Relaxed structures from a DFT study of an adlayer of CH3CH(CH3)O on Al-terminated Al3Ti(110)

They can include metastable forms and reference structures, such as a clean host or a free molecule. Learned potentials proposed many of the starting structures, and made any amorphous part.

A slab (Al66C24H56O8Ti18), relaxed in rev-vdW-DF2 with the first 48 atoms held:
172
Lattice="10.842 0 0 -2.7105 12.9145 0 0 0 27.5" pbc="T T F"
Al 1.355 2.152 6
Al 4.066 2.152 6
Al 6.776 2.152 6
Al 9.487 2.152 6
Al -1.355 6.457 6
Al 1.355 6.457 6
Al 4.066 6.457 6
Al 6.776 6.457 6
Al -1.355 10.762 6
Al 1.355 10.762 6
Al 4.066 10.762 6
Al 6.776 10.762 6
Al 0 0 7.355
Ti 2.711 0 7.355
Al 5.421 0 7.355
Ti 8.132 0 7.355
Ti 0 4.305 7.355
Al 2.71 4.305 7.355
Ti 5.421 4.305 7.355
Al 8.132 4.305 7.355
Al 0 8.61 7.355
Ti 2.711 8.61 7.355
Al 5.421 8.61 7.355
Ti 8.131 8.61 7.355
Al 1.355 2.152 8.71
Al 4.066 2.152 8.71
Al 6.776 2.152 8.71
Al 9.487 2.152 8.71
Al -1.355 6.457 8.71
Al 1.355 6.457 8.71
Al 4.066 6.457 8.71
Al 6.776 6.457 8.71
Al -1.355 10.762 8.71
Al 1.355 10.762 8.71
Al 4.066 10.762 8.71
Al 6.776 10.762 8.71
Ti 0 0 10.066
Al 2.711 0 10.066
Ti 5.421 0 10.066
Al 8.132 0 10.066
Al 0 4.305 10.066
Ti 2.71 4.305 10.066
Al 5.421 4.305 10.066
Ti 8.132 4.305 10.066
Ti 0 8.61 10.066
Al 2.711 8.61 10.066
Ti 5.421 8.61 10.066
Al 8.131 8.61 10.066
Al 9.464 2.147 11.376
Al 4.052 2.154 11.373
Al 1.362 6.433 11.408
Al 4.062 6.444 11.387
Al 6.788 6.459 11.406
Al 9.479 6.467 11.395
Al -1.334 10.776 11.414
Al 1.372 10.788 11.412
Al 4.082 10.755 11.372
Al 6.804 10.787 11.416
Al 1.351 2.148 11.506
Al 6.771 2.167 11.541
Ti 2.703 8.622 12.685
Ti 8.13 8.614 12.747
Ti 5.434 12.891 12.693
Ti 2.725 0.05 12.803
Ti 0.041 4.258 12.802
Al 2.754 4.29 12.848
Al 8.186 4.355 12.782
Al 2.705 12.887 12.801
Al 10.817 0.014 12.911
Ti 5.469 4.308 12.855
Al 0.005 8.637 13.006
Al 5.389 8.648 12.998
Al 4.353 2.198 13.943
Al 9.485 2.226 13.987
Al -1.225 6.399 14
Al 6.639 6.418 14.006
Al 4.084 10.86 14.029
Al 1.345 6.482 14.064
Al 4.038 6.469 14.056
Al -1.422 10.794 14.14
Al 1.256 10.797 14.073
Al 6.735 10.774 14.123
Al 1.231 2.746 14.808
O 2.797 1.564 14.886
O 8.118 7.062 14.961
O 8.079 2.118 15.233
Al 6.732 3.478 15.257
O 2.694 10.708 15.334
O 2.676 6.532 15.42
O 7.951 10.786 15.596
H 8.573 0.172 15.652
H 4.08 0.234 15.764
H 6.133 0.237 15.784
H 7.977 8.821 16.02
C 3.261 0.886 16.123
H -0.75 12.1 16.095
C 8.111 1.012 16.206
H 4.707 9.375 16.227
C 8.066 7.758 16.264
H 3.342 8.262 16.323
H 4.494 4.823 16.418
H 1.985 4.883 16.399
H -0.65 7.932 16.392
H 5.932 7.618 16.476
C 6.713 0.646 16.623
O 0.994 2.662 16.557
C 2.198 0.034 16.747
H 4.547 2.55 16.684
C 2.561 5.781 16.663
H 0.989 9.19 16.711
C 2.832 10.302 16.723
H -0.046 5.003 16.768
C 3.794 9.141 16.789
H 5.581 11.326 16.771
H 1.302 0.628 16.936
H 7.881 12.358 16.93
H 6.221 1.529 17.033
O 6.856 3.813 17.003
H 6.831 6.178 17.017
C 6.839 7.274 16.995
C -1.476 7.492 16.973
C 7.75 11.269 16.96
H 9.976 1.633 17.056
C 3.805 1.871 17.126
H -1.311 6.415 17.063
C 3.92 5.386 17.168
C 1.469 9.989 17.294
H 0.834 10.88 17.259
H 3.252 11.164 17.266
C 8.962 1.39 17.387
H 9.623 3.862 17.406
H 4.484 6.287 17.447
H 0.903 7.014 17.372
C 6.354 10.938 17.445
H 4.046 12.82 17.434
H 6.238 9.852 17.525
H -1.14 10.412 17.462
H 3.011 2.475 17.566
C -0.27 4.359 17.629
C 1.845 6.595 17.733
H -0.138 12.568 17.708
C 0.849 3.355 17.774
H 4.072 8.918 17.832
H 4.294 1.294 17.922
H 8.526 2.261 17.889
C -2.095 10.648 17.94
H 1.785 3.912 17.974
H 6.814 7.652 18.03
H -1.463 7.929 17.981
H 9.006 0.564 18.11
H 3.806 4.764 18.067
H 2.483 7.412 18.085
C 6.577 4.209 18.345
H 5.851 5.034 18.327
H 1.548 9.66 18.342
H 8.341 9.72 18.367
H 6.192 11.364 18.448
H -0.387 4.975 18.53
H 8.332 5.503 18.507
H 1.628 5.954 18.599
H -1.906 11.34 18.775
H 4.942 2.862 18.93
H -0.236 1.896 19.049
C 0.707 2.451 19.011
H 1.535 1.731 19.07
C 7.798 4.748 19.089
H 6.576 2.19 19.189
C 5.967 3.106 19.217
H 8.502 3.948 19.357
H 0.757 3.09 19.908
H 7.454 5.22 20.024
H 5.94 3.456 20.26

A slab (Al66C27H63O9Ti18), relaxed in rev-vdW-DF2 with the first 48 atoms held:
183
Lattice="10.842 0 0 -2.7105 12.9145 0 0 0 27.5" pbc="T T F"
Al 1.355 2.152 6
Al 4.066 2.152 6
Al 6.776 2.152 6
Al 9.487 2.152 6
Al -1.355 6.457 6
Al 1.355 6.457 6
Al 4.066 6.457 6
Al 6.776 6.457 6
Al -1.355 10.762 6
Al 1.355 10.762 6
Al 4.066 10.762 6
Al 6.776 10.762 6
Al 0 0 7.355
Ti 2.711 0 7.355
Al 5.421 0 7.355
Ti 8.132 0 7.355
Ti 0 4.305 7.355
Al 2.71 4.305 7.355
Ti 5.421 4.305 7.355
Al 8.132 4.305 7.355
Al 0 8.61 7.355
Ti 2.711 8.61 7.355
Al 5.421 8.61 7.355
Ti 8.131 8.61 7.355
Al 1.355 2.152 8.71
Al 4.066 2.152 8.71
Al 6.776 2.152 8.71
Al 9.487 2.152 8.71
Al -1.355 6.457 8.71
Al 1.355 6.457 8.71
Al 4.066 6.457 8.71
Al 6.776 6.457 8.71
Al -1.355 10.762 8.71
Al 1.355 10.762 8.71
Al 4.066 10.762 8.71
Al 6.776 10.762 8.71
Ti 0 0 10.066
Al 2.711 0 10.066
Ti 5.421 0 10.066
Al 8.132 0 10.066
Al 0 4.305 10.066
Ti 2.71 4.305 10.066
Al 5.421 4.305 10.066
Ti 8.132 4.305 10.066
Ti 0 8.61 10.066
Al 2.711 8.61 10.066
Ti 5.421 8.61 10.066
Al 8.131 8.61 10.066
Al 6.761 6.467 11.328
Al 6.819 10.753 11.304
Al 1.346 2.132 11.418
Al 6.774 2.157 11.437
Al 9.494 2.154 11.418
Al 1.354 6.454 11.393
Al 4.048 6.471 11.361
Al 1.344 10.776 11.382
Al 4.068 10.763 11.431
Al 9.471 6.442 11.486
Al 4.078 2.136 11.564
Al -1.355 10.74 11.561
Ti 5.438 4.345 12.712
Ti 2.667 8.663 12.729
Ti 5.433 12.85 12.715
Ti 0.013 4.305 12.783
Al 2.726 4.356 12.788
Ti 8.094 8.564 12.759
Al -2.709 12.905 12.846
Al 8.137 4.292 12.905
Al 5.37 8.599 12.915
Ti 0.017 12.884 12.942
Al -0.047 8.512 12.959
Al 2.75 12.874 12.964
Al 6.694 10.714 13.821
Al 6.822 6.456 13.88
Al 1.703 2.173 14.002
Al 1.248 6.386 14.002
Al 4.149 6.401 13.977
Al 1.23 10.696 13.999
Al 6.711 2.154 14.109
Al 9.475 2.153 14.065
Al 4.007 10.689 14.305
Al 9.431 6.22 14.629
O 0.178 2.738 14.955
O 8.05 10.195 14.97
Al -1.315 11.575 15.02
O 2.724 6.673 15.175
H 6.013 12.371 15.24
Al 3.973 1.121 15.321
O 5.305 2.575 15.26
O 8.136 2.059 15.398
H 6.088 5.241 15.819
H 2.034 4.254 15.885
H 3.356 8.466 15.916
H 0.961 8.703 15.883
H 5.69 8.968 15.877
H 10.059 0.364 15.975
H 6.914 7.662 15.997
O 4.441 10.839 16.029
H 7.49 4.171 16.07
H 3.904 4.676 16.24
H 0.624 5.316 16.171
C 6.344 12.883 16.157
C 2.78 7.61 16.3
H -1.658 8.08 16.276
C 7.737 9.644 16.313
H 7.051 0.625 16.433
C 0.223 3.216 16.355
O 9.528 5.986 16.428
C 6.6 8.641 16.39
C 8.071 1.052 16.471
C 5.507 3.31 16.529
C 1.133 4.406 16.485
C 6.503 4.442 16.453
H 10.03 3.498 16.579
H 0.724 7.165 16.737
C 1.38 8.037 16.652
O -1.543 11.865 16.725
C -1.862 8.999 16.83
H -0.989 9.65 16.766
H 1.874 10.491 16.755
H 7.478 10.522 16.913
H 6.393 12.136 16.948
H 3.414 3.159 17.046
C 4.2 3.907 16.963
O 3.936 0.996 17.083
H 0.255 1.157 17.066
H 1.814 1.958 17.07
C 0.741 2.114 17.238
H 5.841 2.555 17.244
H 4.513 6.677 17.244
H 3.968 9.337 17.347
C 3.966 10.433 17.293
H 2.535 12.018 17.301
H 1.429 4.525 17.539
H 6.607 4.856 17.467
C 3.484 6.979 17.49
H 6.365 8.505 17.46
C 2.56 10.942 17.485
H 1.374 8.557 17.618
C 8.333 1.666 17.832
H 8.458 4.059 17.82
H 2.928 6.103 17.845
C 9.167 6.102 17.802
H 9.331 2.099 17.886
H 4.325 4.386 17.945
H 8.198 6.638 17.868
H 8.811 8.744 17.88
H 7.601 2.431 18.093
C -1.342 12.047 18.113
H 1.933 0.06 18.212
H 0.262 10.556 18.196
H 6.223 0.525 18.317
H 0.598 2.404 18.29
H 3.529 7.701 18.319
H 5.877 10.463 18.337
H -0.441 7.857 18.439
C 4.082 0.827 18.496
C 8.991 4.74 18.468
H 2.198 10.733 18.502
C 4.862 10.86 18.455
H 10.27 0.091 18.559
H 8.277 0.885 18.601
H 4.924 11.948 18.572
H -0.875 4.295 18.722
C -0.665 6.828 18.712
H 1.08 12.709 18.722
H 0.283 6.268 18.752
C -0.544 10.941 18.822
C 8.211 12.211 18.926
C 5.512 0.978 19.006
H 7.641 11.272 18.962
H -1.187 10.103 19.122
H 5.785 2.031 19.172
H 3.446 2.801 19.231
H 2.144 1.59 19.276
C 3.22 1.739 19.389
H 8.422 4.846 19.406
H 4.45 10.448 19.392
H -1.085 6.834 19.731
H -0.104 11.352 19.744
H 5.607 0.46 19.974
H -2.354 12.459 19.964
H 3.473 1.501 20.434

A slab (Al66C27H63O9Ti18), relaxed in rev-vdW-DF2 with the first 48 atoms held:
183
Lattice="10.842 0 0 -2.7105 12.9145 0 0 0 27.5" pbc="T T F"
Al 1.355 2.152 6
Al 4.066 2.152 6
Al 6.776 2.152 6
Al 9.487 2.152 6
Al -1.355 6.457 6
Al 1.355 6.457 6
Al 4.066 6.457 6
Al 6.776 6.457 6
Al -1.355 10.762 6
Al 1.355 10.762 6
Al 4.066 10.762 6
Al 6.776 10.762 6
Al 0 0 7.355
Ti 2.711 0 7.355
Al 5.421 0 7.355
Ti 8.132 0 7.355
Ti 0 4.305 7.355
Al 2.71 4.305 7.355
Ti 5.421 4.305 7.355
Al 8.132 4.305 7.355
Al 0 8.61 7.355
Ti 2.711 8.61 7.355
Al 5.421 8.61 7.355
Ti 8.131 8.61 7.355
Al 1.355 2.152 8.71
Al 4.066 2.152 8.71
Al 6.776 2.152 8.71
Al 9.487 2.152 8.71
Al -1.355 6.457 8.71
Al 1.355 6.457 8.71
Al 4.066 6.457 8.71
Al 6.776 6.457 8.71
Al -1.355 10.762 8.71
Al 1.355 10.762 8.71
Al 4.066 10.762 8.71
Al 6.776 10.762 8.71
Ti 0 0 10.066
Al 2.711 0 10.066
Ti 5.421 0 10.066
Al 8.132 0 10.066
Al 0 4.305 10.066
Ti 2.71 4.305 10.066
Al 5.421 4.305 10.066
Ti 8.132 4.305 10.066
Ti 0 8.61 10.066
Al 2.711 8.61 10.066
Ti 5.421 8.61 10.066
Al 8.131 8.61 10.066
Al 9.514 2.151 11.338
Al 4.088 2.181 11.43
Al 4.024 6.432 11.395
Al 9.457 6.434 11.359
Al 1.345 6.463 11.384
Al 6.73 6.467 11.45
Al 6.796 10.734 11.366
Al 1.368 10.782 11.408
Al 4.053 10.771 11.383
Al 1.371 2.164 11.489
Al 6.792 2.177 11.565
Al -1.35 10.766 11.565
Ti 2.723 8.596 12.667
Ti 8.126 8.559 12.718
Al 5.359 0.046 12.832
Ti 8.093 0.003 12.79
Al 10.783 0.01 12.774
Ti -0.037 4.297 12.783
Ti 5.407 4.365 12.761
Ti -0.045 12.893 12.834
Al 2.723 4.294 12.854
Al 8.095 4.483 12.93
Al 0.046 8.598 12.888
Al 5.439 8.561 13.056
Al 9.184 2.165 13.842
Al 6.78 10.859 13.939
Al 1.351 6.387 14.041
Al -1.314 6.523 13.961
Al 1.188 10.769 14.045
Al 4.127 10.785 13.971
Al 4.109 2.187 14.149
Al 4.075 6.444 14.086
Al 1.489 1.934 14.266
Al 6.849 6.62 14.55
O -0.102 2.725 14.819
Al 6.996 1.034 15.072
O 5.693 2.548 15.086
O 8.238 10.589 15.073
O 2.705 10.519 15.178
Al -1.162 11.787 15.262
O 2.636 6.418 15.448
O 2.771 2.354 15.606
H 7.267 8.921 15.734
H 9.398 3.732 15.957
H 7.454 4.46 15.958
H 5.21 5.298 16.01
H -1.586 7.904 15.983
C -0.488 3.226 16.148
H 0.293 5.19 16.076
H 2.514 8.371 16.093
H 3.792 4.225 16.172
H -0.683 9.409 16.183
C 7.984 9.632 16.166
O 6.909 6.906 16.349
H 0.955 12.664 16.253
H 4.831 1.046 16.383
C 5.741 3.243 16.383
H 7.827 2.788 16.472
H 1.52 3.991 16.494
C 4.809 4.416 16.522
C -1.589 8.874 16.5
H 5.073 11.117 16.509
H 2.962 12.047 16.51
C 7.165 3.639 16.626
C 0.473 4.268 16.636
C 2.521 7.37 16.554
H 4.482 9.442 16.622
C 2.947 10.954 16.553
H 9.359 1.378 16.719
H 0.352 7.165 16.677
C 3.943 0.627 16.846
O 7.137 0.755 16.826
H 1.877 1.019 16.896
C 2.801 1.611 16.877
H 9.031 5.558 16.963
H 4.663 7.296 16.965
C 4.312 10.473 16.959
H 0.874 10.609 17.049
H 6.998 11.332 16.988
C 10.148 2.056 17.075
H 5.457 2.495 17.122
O -1.216 11.762 17.057
H 0.222 1.469 17.173
C 1.235 7.147 17.329
C 7.304 10.336 17.325
C 3.7 7.231 17.493
C 1.87 10.492 17.492
H 4.763 4.66 17.595
H -1.513 8.691 17.574
H 6.424 9.777 17.642
H 7.302 3.94 17.667
H 0.278 4.464 17.7
C 7.173 6.466 17.671
H 2.015 9.453 17.788
H 4.23 0.312 17.853
H 6.501 5.62 17.886
C 8.622 5.989 17.884
H 1.278 6.192 17.862
H 3.648 6.271 18.025
H 9.858 2.422 18.072
C 2.811 2.468 18.143
H 1.101 7.928 18.089
H 4.435 10.509 18.052
C 6.949 0.48 18.209
H 3.656 3.159 18.196
H 9.28 6.809 18.193
H 7.952 10.468 18.185
H 6.094 12.257 18.22
H 1.89 3.046 18.273
H 3.662 8.028 18.251
H 3.501 12.577 18.294
H 1.906 11.095 18.411
C -0.875 11.875 18.435
H 0.103 12.371 18.51
H 8.666 5.222 18.676
H 5.857 7.921 18.673
H -0.164 9.78 18.656
C 6.858 7.488 18.773
H 7.593 8.299 18.811
H 0.749 0.828 18.87
H 5.402 1.95 18.858
C 5.526 12.912 18.878
H 2.888 1.783 19.001
C 6.416 1.618 19.099
H 7.092 2.485 19.088
H 8.875 0.845 19.161
C -0.704 10.547 19.214
H 7.998 12.262 19.299
C -1.852 12.725 19.253
H -1.663 10.122 19.545
H 6.9 6.959 19.741
H 5.285 12.356 19.799
H 6.39 1.237 20.132
H -0.124 10.769 20.124
H -1.469 12.801 20.284

A slab (Al66C27H63O9Ti18), relaxed in rev-vdW-DF2 with the first 48 atoms held:
183
Lattice="10.842 0 0 -2.7105 12.9145 0 0 0 27.5" pbc="T T F"
Al 1.355 2.152 6
Al 4.066 2.152 6
Al 6.776 2.152 6
Al 9.487 2.152 6
Al -1.355 6.457 6
Al 1.355 6.457 6
Al 4.066 6.457 6
Al 6.776 6.457 6
Al -1.355 10.762 6
Al 1.355 10.762 6
Al 4.066 10.762 6
Al 6.776 10.762 6
Al 0 0 7.355
Ti 2.711 0 7.355
Al 5.421 0 7.355
Ti 8.132 0 7.355
Ti 0 4.305 7.355
Al 2.71 4.305 7.355
Ti 5.421 4.305 7.355
Al 8.132 4.305 7.355
Al 0 8.61 7.355
Ti 2.711 8.61 7.355
Al 5.421 8.61 7.355
Ti 8.131 8.61 7.355
Al 1.355 2.152 8.71
Al 4.066 2.152 8.71
Al 6.776 2.152 8.71
Al 9.487 2.152 8.71
Al -1.355 6.457 8.71
Al 1.355 6.457 8.71
Al 4.066 6.457 8.71
Al 6.776 6.457 8.71
Al -1.355 10.762 8.71
Al 1.355 10.762 8.71
Al 4.066 10.762 8.71
Al 6.776 10.762 8.71
Ti 0 0 10.066
Al 2.711 0 10.066
Ti 5.421 0 10.066
Al 8.132 0 10.066
Al 0 4.305 10.066
Ti 2.71 4.305 10.066
Al 5.421 4.305 10.066
Ti 8.132 4.305 10.066
Ti 0 8.61 10.066
Al 2.711 8.61 10.066
Ti 5.421 8.61 10.066
Al 8.131 8.61 10.066
Al 9.514 2.157 11.337
Al 9.468 6.429 11.345
Al 4.083 2.179 11.422
Al 4.031 6.427 11.412
Al 1.357 6.464 11.383
Al 6.794 10.731 11.379
Al 1.36 10.786 11.405
Al 4.048 10.774 11.382
Al 1.366 2.169 11.496
Al 6.791 2.176 11.541
Al 6.73 6.462 11.459
Al -1.361 10.765 11.591
Ti 8.134 8.524 12.714
Ti 2.743 8.607 12.667
Ti 8.068 0.019 12.77
Al 10.751 0.041 12.768
Al 5.336 0.056 12.817
Ti -0.014 4.307 12.786
Ti 5.428 4.327 12.758
Al 2.74 4.288 12.857
Al 8.116 4.51 12.927
Al 0.065 8.619 12.854
Ti -0.079 12.908 12.867
Al 5.463 8.579 13.094
Al 9.152 2.188 13.839
Al -1.238 6.535 13.942
Al 1.43 6.411 14.036
Al 1.146 10.829 14.046
Al 4.094 10.801 13.969
Al 6.736 10.912 13.969
Al 4.038 2.164 14.147
Al 4.208 6.427 14.081
Al 1.421 1.978 14.293
Al 6.983 6.537 14.638
O -0.168 2.79 14.847
Al 6.962 1.043 15.033
O 5.618 2.496 15.095
O 2.652 10.563 15.176
O 8.084 10.789 15.225
H 7.683 8.787 15.29
O 2.79 6.468 15.402
H -0.602 9.428 15.412
Al -1.273 11.913 15.371
O 2.696 2.373 15.635
H 9.228 3.753 15.903
H 3.688 4.224 16.04
C 8.149 9.519 15.98
C -0.632 3.314 16.145
H 7.291 4.375 16.09
H 5.164 5.233 16.053
H 0.03 5.342 16.114
H -1.264 7.971 16.122
H 2.697 8.413 16.069
C -1.274 9.065 16.208
H 4.645 0.911 16.276
C 5.582 3.162 16.405
O 7.446 6.702 16.414
H 1.317 4.187 16.485
C 4.672 4.357 16.491
C 2.766 7.412 16.52
H 4.415 9.514 16.522
H 5.025 11.183 16.541
H 2.876 12.085 16.522
C 0.257 4.413 16.649
C 2.882 10.994 16.555
H 0.751 12.589 16.571
H 9.411 1.375 16.703
O 7.102 0.721 16.764
H 7.664 2.746 16.758
C 6.965 3.58 16.772
H 0.637 7.277 16.767
H 4.944 7.348 16.828
C 3.825 0.636 16.938
C 2.709 1.662 16.919
C 4.256 10.512 16.943
H 1.763 1.102 16.952
H 6.247 9.455 16.966
C 10.049 2.171 17.111
H 5.244 2.402 17.111
H 0.806 10.658 17.061
H -0.876 9.355 17.177
C 7.292 9.633 17.22
O -1.377 11.82 17.172
H 0.179 1.738 17.358
C 1.546 7.122 17.36
C 3.998 7.297 17.389
C 1.805 10.5 17.484
H 4.522 4.566 17.558
H 8.22 5.194 17.577
H 0.071 4.571 17.722
H 1.588 6.088 17.718
C 7.88 6.231 17.691
H -0.862 6.831 17.684
H 1.922 9.442 17.714
H 7.411 10.632 17.654
H 6.93 3.953 17.797
H 4.238 0.501 17.945
H 3.969 6.356 17.948
H 6.219 12.263 17.876
H 9.593 2.539 18.043
H 7.569 8.885 17.963
H 4.387 10.45 18.033
C 7.03 0.399 18.139
H 3.999 8.109 18.13
C 2.736 2.547 18.167
H 1.978 3.336 18.154
H 1.492 7.767 18.248
H 3.711 3.008 18.348
C 9.11 6.888 18.333
H 3.558 12.522 18.262
H 5.887 5.681 18.413
H 1.863 11.055 18.433
C -0.988 11.906 18.535
H 0.012 12.367 18.605
C 6.758 6.257 18.732
H 8.972 7.926 18.653
C 5.652 12.771 18.664
H -0.186 9.851 18.833
H 0.563 0.822 18.925
H 5.612 1.938 18.9
H 6.43 7.29 18.925
H 2.524 1.896 19.029
H 8.983 0.671 19.055
C 6.603 1.518 19.107
H 7.337 2.335 19.136
H 9.343 6.298 19.236
H -1.881 10.078 19.335
C -0.895 10.558 19.273
C -1.941 12.762 19.372
H 5.484 12.059 19.488
H 7.948 12.237 19.517
H 7.12 5.833 19.683
H 6.565 1.077 20.116
H -0.556 10.757 20.302
H 1.213 0.019 20.366

A slab (Al66C27H63O9Ti18), relaxed in rev-vdW-DF2 with the first 48 atoms held:
183
Lattice="10.842 0 0 -2.7105 12.9145 0 0 0 27.5" pbc="T T F"
Al 1.355 2.152 6
Al 4.066 2.152 6
Al 6.776 2.152 6
Al 9.487 2.152 6
Al -1.355 6.457 6
Al 1.355 6.457 6
Al 4.066 6.457 6
Al 6.776 6.457 6
Al -1.355 10.762 6
Al 1.355 10.762 6
Al 4.066 10.762 6
Al 6.776 10.762 6
Al 0 0 7.355
Ti 2.711 0 7.355
Al 5.421 0 7.355
Ti 8.132 0 7.355
Ti 0 4.305 7.355
Al 2.71 4.305 7.355
Ti 5.421 4.305 7.355
Al 8.132 4.305 7.355
Al 0 8.61 7.355
Ti 2.711 8.61 7.355
Al 5.421 8.61 7.355
Ti 8.131 8.61 7.355
Al 1.355 2.152 8.71
Al 4.066 2.152 8.71
Al 6.776 2.152 8.71
Al 9.487 2.152 8.71
Al -1.355 6.457 8.71
Al 1.355 6.457 8.71
Al 4.066 6.457 8.71
Al 6.776 6.457 8.71
Al -1.355 10.762 8.71
Al 1.355 10.762 8.71
Al 4.066 10.762 8.71
Al 6.776 10.762 8.71
Ti 0 0 10.066
Al 2.711 0 10.066
Ti 5.421 0 10.066
Al 8.132 0 10.066
Al 0 4.305 10.066
Ti 2.71 4.305 10.066
Al 5.421 4.305 10.066
Ti 8.132 4.305 10.066
Ti 0 8.61 10.066
Al 2.711 8.61 10.066
Ti 5.421 8.61 10.066
Al 8.131 8.61 10.066
Al 9.517 2.157 11.333
Al 4.091 2.182 11.436
Al 4.021 6.432 11.4
Al 9.458 6.43 11.361
Al 1.347 6.461 11.378
Al 6.726 6.462 11.447
Al 6.792 10.733 11.384
Al 1.361 10.784 11.411
Al 4.045 10.775 11.377
Al 1.375 2.165 11.502
Al 6.793 2.181 11.56
Al -1.362 10.761 11.598
Ti 8.112 8.528 12.704
Ti 2.719 8.604 12.668
Ti 8.098 0.013 12.766
Al 10.783 0.033 12.754
Al 5.36 0.061 12.833
Ti -0.034 4.301 12.784
Ti 5.409 4.369 12.762
Al 2.726 4.291 12.858
Al 8.099 4.487 12.927
Al 0.042 8.597 12.854
Ti -0.048 12.898 12.874
Al 5.438 8.577 13.062
Al 9.22 2.168 13.839
Al 1.344 6.394 14.028
Al -1.32 6.521 13.974
Al 4.139 10.804 13.957
Al 6.807 10.911 13.982
Al 4.075 6.448 14.089
Al 1.189 10.791 14.059
Al 4.13 2.208 14.17
Al 1.515 1.917 14.316
Al 6.841 6.679 14.593
O -0.07 2.748 14.828
Al 7.012 1.048 15.015
O 5.725 2.569 15.09
O 2.725 10.529 15.174
H -0.733 9.222 15.333
O 8.105 10.873 15.31
O 2.621 6.423 15.436
Al -1.184 11.915 15.402
H 7.495 8.934 15.543
O 2.823 2.373 15.642
H 7.518 4.535 15.936
H 9.465 3.806 15.962
H 5.239 5.313 16.025
H 0.385 5.214 16.077
H 2.494 8.379 16.072
C 8.117 9.633 16.122
C -0.438 3.272 16.155
H 3.858 4.205 16.215
C -1.345 9.033 16.23
H 7.904 2.83 16.253
H -1.47 7.944 16.29
H 1.024 12.715 16.251
C 5.827 3.269 16.384
O 6.875 6.997 16.399
H 4.91 1.081 16.469
H 1.587 3.992 16.497
C 4.876 4.424 16.55
C 2.5 7.38 16.538
C 3.013 10.958 16.545
H 5.167 11.069 16.499
H 3.05 12.05 16.498
C 7.268 3.663 16.553
C 0.546 4.291 16.638
H 4.516 9.412 16.551
H 9.399 1.433 16.713
H 0.337 7.133 16.669
O 7.185 0.774 16.754
C 4.003 0.652 16.885
C 2.878 1.654 16.927
H 4.637 7.309 16.943
C 4.378 10.435 16.926
H 1.939 1.089 16.987
C 10.172 2.116 17.09
H 5.591 2.519 17.14
H 9.093 5.722 17.089
H -0.804 9.379 17.112
H 0.941 10.674 17.09
H 0.246 1.533 17.233
O -1.167 11.83 17.196
C 1.217 7.17 17.321
C 3.676 7.234 17.471
H 6.421 9.648 17.464
C 7.486 9.863 17.475
C 1.943 10.521 17.509
H 7.512 3.858 17.603
H 4.834 4.668 17.621
H 0.352 4.491 17.702
H 6.616 5.483 17.739
C 7.122 6.449 17.69
H 2.063 9.476 17.792
H 7.665 10.892 17.792
H 4.258 0.297 17.889
H 1.276 6.249 17.91
H 6.291 12.309 17.854
C 8.608 6.193 17.955
H 3.627 6.265 17.987
H 1.063 7.992 18.032
H 4.504 10.424 18.018
C 7.105 0.429 18.123
H 9.847 2.495 18.071
C 2.948 2.522 18.185
H 9.142 7.126 18.186
H 3.637 8.017 18.242
H 7.947 9.197 18.207
H 3.647 12.538 18.233
H 3.889 3.07 18.283
H 2.123 3.236 18.267
H 2.019 11.115 18.432
H 5.782 7.963 18.596
C -0.812 11.927 18.567
H 0.178 12.402 18.649
C 5.73 12.81 18.648
H 8.725 5.524 18.826
H -0.079 9.841 18.809
H 5.625 1.882 18.916
C 6.536 7.234 18.896
H 9.057 0.711 19.044
H 0.787 0.872 18.962
H 2.878 1.839 19.046
H 7.331 2.403 19.05
C 6.652 1.539 19.085
C -0.689 10.588 19.326
C -1.783 12.786 19.381
H 7.312 7.768 19.462
H -1.671 10.15 19.538
H 5.565 12.091 19.467
H 8.08 12.297 19.455
H 6.059 6.525 19.592
H 6.692 1.131 20.108
H -0.201 10.795 20.292
H -1.389 12.903 20.403
